Relaxed structures from a DFT study of an O vacancy holding one H in amorphous Ga-Zn oxide (Ga:Zn = 1:2)

They can include metastable forms and reference structures, such as a clean host or a free molecule. Learned potentials proposed many of the starting structures, and made any amorphous part.

A periodic cell (Ga24HO83Zn48, charge +1), relaxed in HSE06:
156
Lattice="12.5606 0 0 0 12.5606 0 0 0 12.5606" pbc="T T T"
O 2.975 3.415 0.144
Zn 10.081 9.464 0.079
Zn 5.434 0.354 0.441
Zn 7.636 7.351 0.373
Zn 4.656 9.827 0.355
O 12.04 3.772 0.683
Ga 5.941 4.928 0.682
Zn 1.286 4.367 0.782
H 11.688 7.207 1.03
O 0.378 0.287 1.105
Zn 0.169 8.536 1.084
Ga 8.124 11.675 1.117
O 3.757 1.017 1.225
Zn 2.986 6.419 1.229
O 9.07 8.301 1.241
O 7.016 0.541 1.44
Ga 11.423 11.772 1.38
O 11.402 9.939 1.532
Zn 12.468 2.092 1.624
Ga 3.712 2.812 1.769
O 5.523 3.52 1.802
O 6.703 6.221 1.773
O 7.187 10.284 1.815
O 9.707 12.223 1.883
Zn 2.131 0.44 2.138
O 4.206 10.492 2.058
Zn 11.004 4.395 2.245
Zn 10.393 7.248 2.177
O 3.822 7.614 2.327
O 1.728 2.519 2.386
O 1.766 5.313 2.511
O 9.096 4.192 2.627
O 1.058 8.681 2.813
O 11.25 2.48 3.029
Zn 8.182 8.954 2.975
Zn 2.954 9.202 2.985
Ga 5.775 10.305 2.987
Zn 9.309 2.432 3.201
Zn 8.001 5.646 3.155
O 11.505 6.006 3.226
Zn 5.415 7.108 3.182
Zn 6.779 0.694 3.343
Zn 0.77 6.805 3.442
Zn 12.063 9.716 3.476
O 3.799 3.506 3.575
O 11.843 11.699 3.591
Ga 5.633 3.653 3.695
Ga 2.028 3.888 3.664
O 9.036 7.22 3.741
O 6.256 8.741 3.877
Zn 9.825 11.847 3.867
O 2.278 12.327 3.878
O 8.713 0.954 4.2
O 5.973 11.681 4.211
O 6.514 5.11 4.394
O 8.773 10.295 4.352
O 6.058 2.079 4.463
Zn 12.043 2.664 4.736
O 3.579 9.827 4.743
Zn 3.964 11.773 4.701
Ga 0.678 12.167 4.727
Zn 10.315 5.872 4.782
O 11.404 9.048 5.113
O 1.251 3.573 5.248
O 1.218 6.65 5.285
O 4.677 6.859 5.271
Zn 9.503 8.619 5.411
O 11.096 4.192 5.471
O 0.257 1.138 5.64
Zn 5.015 8.792 5.607
Zn 7.378 10.923 5.608
Zn 8.024 1.374 5.89
Zn 0.26 5.154 5.908
Ga 6.043 5.919 6.031
O 0.967 10.837 6.029
Zn 2.908 6.692 6.076
Zn 5.099 1.785 6.229
Zn 2.344 9.625 6.213
O 4.294 0.001 6.429
O 9.925 6.886 6.356
Ga 11.935 10.047 6.528
Zn 1.864 2.003 6.557
O 5.894 10.106 6.798
O 11.046 11.654 6.791
O 3.566 2.695 6.966
O 8.84 9.621 7.006
O 8.175 12.31 7.008
O 6.844 2.123 7.115
O 8.654 4.46 7.099
O 7.066 7.079 7.079
O 3.268 8.362 7.173
Zn 10.519 3.898 7.279
O 5.596 4.63 7.27
Zn 11.841 0.781 7.375
Ga 9.485 11.203 7.639
O 2.704 5.46 7.734
Ga 8.676 6.242 7.672
Zn 11.344 7.176 7.722
Ga 4.99 11.481 7.696
O 12.172 5.335 7.762
Zn 7.24 9.091 7.851
O 10.613 2.145 8.048
Ga 7.161 3.8 7.999
Ga 3.954 4.113 8.039
O 11.945 8.991 8.033
O 1.056 1.106 8.187
Zn 7.478 0.967 8.732
Ga 1.121 5.362 8.787
Zn 3.117 7.44 8.795
O 9.844 6.874 8.937
O 6.189 12.109 8.985
O 3.685 11.448 9.136
O 7.481 5.427 9.199
Zn 1.861 12.173 9.184
Zn 6.386 6.97 9.292
O 10.228 10.988 9.348
O 7.308 2.81 9.546
O 1.364 7.037 9.559
O 6.964 8.765 9.65
Zn 0.921 2.289 9.72
Ga 11.662 9.789 9.699
Ga 10.141 2.161 9.844
O 4.177 3.791 9.817
O 4.567 6.851 9.847
O 0.734 10.687 9.923
O 8.984 0.77 10.13
O 1.281 4.113 10.089
Ga 4.949 12.15 10.327
O 9.759 3.814 10.548
Zn 5.723 2.938 10.626
Ga 10.125 6.992 10.712
O 11.773 2.045 10.755
Ga 8.153 4.673 10.773
O 1.776 0.788 10.854
O 10.662 8.776 10.928
Zn 1.964 9.625 10.894
Ga 9.667 11.844 10.884
O 11.652 6.013 11.11
O 4.902 1.222 11.214
Zn 3.136 4.716 11.151
Zn 6.934 9.839 11.195
Ga 0.673 6.9 11.278
Zn 11.53 4.07 11.386
Zn 0.053 0.403 11.597
O 8.691 6.299 11.637
Ga 4.662 7.471 11.55
O 3.505 8.907 11.661
O 6.759 4.13 11.847
O 5.537 11.23 11.808
Zn 3.092 1.659 11.855
O 0.688 8.603 11.869
O 8.525 10.866 11.991
O 11.133 11.809 11.986
O 1.869 5.919 12.262
O 6.09 8.376 12.311
O 4.493 5.856 12.502
